Relaxed structures: TiN(001) on Ti2N(110) (anti-rutile structure)

The metal film is strained to fit the substrate, and the learned potential PET-MAD placed it. DFT then relaxed the substrate's upper half and the film's two nearest planes, with the rest of the film rigid.

The substrate's slab alone (30 N and 60 Ti atoms), relaxed in r2SCAN+rVV10:
90
Lattice="-6.9649 -6.0371 0 6.9649 -9.0557 0 0 0 29.0318" pbc="T T F"
Ti -3.482 -9.058 5.5
Ti 3.483 -9.058 5.5
Ti -3.482 -6.04 5.5
Ti 3.483 -6.04 5.5
Ti -3.482 -3.021 5.5
N -0.001 -12.076 6.722
N -0.001 -9.058 6.722
N -0.001 -6.039 6.722
N -0.001 -3.021 6.722
N -0.001 -0.002 6.722
Ti 1.375 -13.586 6.793
Ti -1.378 -10.567 6.791
Ti 1.375 -10.567 6.793
N 3.481 -10.567 6.791
Ti -5.59 -7.548 6.793
N -3.484 -7.549 6.791
Ti -1.378 -7.548 6.791
Ti 1.375 -7.549 6.793
N 3.481 -7.549 6.791
Ti 5.587 -7.548 6.791
N -3.484 -4.53 6.791
Ti -1.378 -4.529 6.791
Ti 1.375 -4.53 6.793
N 3.481 -4.53 6.791
Ti -1.378 -1.511 6.791
Ti -3.483 -9.057 8.202
Ti 3.482 -9.057 8.202
Ti -3.483 -6.038 8.202
Ti 3.482 -6.039 8.202
Ti -3.483 -3.02 8.202
Ti -0.001 -12.075 8.864
Ti -0.001 -9.056 8.864
Ti -0.001 -6.037 8.864
Ti -0.001 -3.019 8.864
Ti -0.001 0 8.864
N 0 -13.584 10.272
Ti -2.067 -10.565 10.272
N 0 -10.565 10.272
Ti 2.067 -10.565 10.272
Ti 4.898 -10.565 10.272
N -3.483 -9.056 10.272
N 3.482 -9.056 10.272
Ti -4.898 -7.546 10.272
Ti -2.067 -7.546 10.272
N 0 -7.546 10.272
Ti 2.067 -7.546 10.272
Ti 4.898 -7.546 10.272
N -3.482 -6.037 10.272
N 3.482 -6.037 10.272
Ti -4.898 -4.528 10.272
Ti -2.067 -4.528 10.272
N 0 -4.528 10.272
Ti 2.067 -4.528 10.272
N -3.482 -3.019 10.272
N 0 -1.509 10.272
Ti 0 -12.075 11.679
Ti 0 -9.056 11.679
Ti 0 -6.038 11.679
Ti 0 -3.019 11.679
Ti 0 0 11.679
Ti -3.483 -9.057 12.34
Ti 3.482 -9.057 12.34
Ti -3.483 -6.038 12.34
Ti 3.482 -6.038 12.34
Ti -3.483 -3.02 12.34
N 3.483 -10.567 13.75
N -3.482 -7.548 13.75
N 3.483 -7.548 13.75
N -3.482 -4.53 13.75
N 3.482 -4.53 13.75
Ti 1.376 -13.585 13.752
N 0 -12.076 13.821
Ti -1.377 -10.567 13.752
Ti 1.376 -10.567 13.752
N 0 -9.057 13.821
Ti -5.588 -7.548 13.752
Ti -1.377 -7.548 13.752
Ti 1.376 -7.548 13.752
Ti 5.588 -7.548 13.752
N 0 -6.039 13.821
Ti -1.377 -4.53 13.752
Ti 1.376 -4.53 13.752
N 0 -3.02 13.821
Ti -1.377 -1.511 13.752
N 0 -0.002 13.821
Ti -3.483 -9.058 15.042
Ti 3.482 -9.058 15.042
Ti -3.483 -6.04 15.042
Ti 3.482 -6.04 15.042
Ti -3.483 -3.021 15.042

The strained film alone (48 N and 48 Ti atoms), relaxed in r2SCAN+rVV10:
96
Lattice="-6.9649 -6.0371 0 6.9649 -9.0557 0 0 0 29.0318" pbc="T T F"
N -1.396 -12.828 17.247
N 0.926 -10.815 17.247
N -3.137 -10.564 17.247
N 3.247 -8.803 17.247
N -0.816 -8.551 17.247
N -4.878 -8.3 17.247
N 1.506 -6.539 17.247
N -2.557 -6.287 17.247
N -6.62 -6.036 17.247
N -0.235 -4.275 17.247
N -4.298 -4.023 17.247
N -1.976 -2.011 17.247
Ti 0.636 -12.954 17.406
Ti 2.957 -10.941 17.406
Ti -1.106 -10.69 17.406
Ti 5.279 -8.929 17.406
Ti 1.216 -8.677 17.406
Ti -2.847 -8.426 17.406
Ti 3.538 -6.665 17.406
Ti -0.525 -6.413 17.406
Ti -4.588 -6.162 17.406
Ti 1.796 -4.401 17.406
Ti -2.266 -4.149 17.406
Ti 0.055 -2.137 17.406
N 0.636 -12.953 19.407
Ti -1.396 -12.827 19.416
N 2.957 -10.941 19.407
Ti 0.926 -10.815 19.416
N -1.106 -10.689 19.407
Ti -3.137 -10.563 19.416
N 5.279 -8.928 19.407
Ti 3.248 -8.802 19.416
N 1.216 -8.677 19.407
Ti -0.815 -8.551 19.416
N -2.847 -8.425 19.407
Ti -4.878 -8.299 19.416
N 3.538 -6.664 19.407
Ti 1.506 -6.538 19.416
N -0.525 -6.413 19.407
Ti -2.557 -6.287 19.416
N -4.588 -6.161 19.407
Ti -6.62 -6.035 19.416
N 1.796 -4.4 19.407
Ti -0.235 -4.274 19.416
N -2.266 -4.149 19.407
Ti -4.298 -4.023 19.416
N 0.055 -2.136 19.407
Ti -1.976 -2.01 19.416
Ti 0.635 -12.955 21.54
N -1.396 -12.829 21.541
Ti 2.956 -10.942 21.54
N 0.925 -10.816 21.541
Ti -1.106 -10.691 21.54
N -3.138 -10.565 21.541
Ti 5.278 -8.93 21.54
N 3.247 -8.804 21.541
Ti 1.215 -8.678 21.54
N -0.816 -8.553 21.541
Ti -2.848 -8.427 21.54
N -4.879 -8.301 21.541
Ti 3.537 -6.666 21.54
N 1.505 -6.54 21.541
Ti -0.526 -6.414 21.54
N -2.557 -6.289 21.541
Ti -4.589 -6.163 21.54
N -6.62 -6.037 21.541
Ti 1.796 -4.402 21.54
N -0.236 -4.276 21.541
Ti -2.267 -4.15 21.54
N -4.299 -4.025 21.541
Ti 0.054 -2.138 21.54
N -1.977 -2.012 21.541
N 0.635 -12.955 23.653
Ti -1.396 -12.829 23.653
N 2.956 -10.942 23.653
Ti 0.925 -10.816 23.653
N -1.106 -10.691 23.653
Ti -3.138 -10.565 23.653
N 5.278 -8.93 23.653
Ti 3.247 -8.804 23.653
N 1.215 -8.678 23.653
Ti -0.816 -8.553 23.653
N -2.848 -8.427 23.653
Ti -4.879 -8.301 23.653
N 3.537 -6.666 23.653
Ti 1.505 -6.54 23.653
N -0.526 -6.414 23.653
Ti -2.557 -6.289 23.653
N -4.589 -6.163 23.653
Ti -6.62 -6.037 23.653
N 1.796 -4.402 23.653
Ti -0.236 -4.276 23.653
N -2.267 -4.15 23.653
Ti -4.299 -4.025 23.653
N 0.054 -2.138 23.653
Ti -1.977 -2.012 23.653
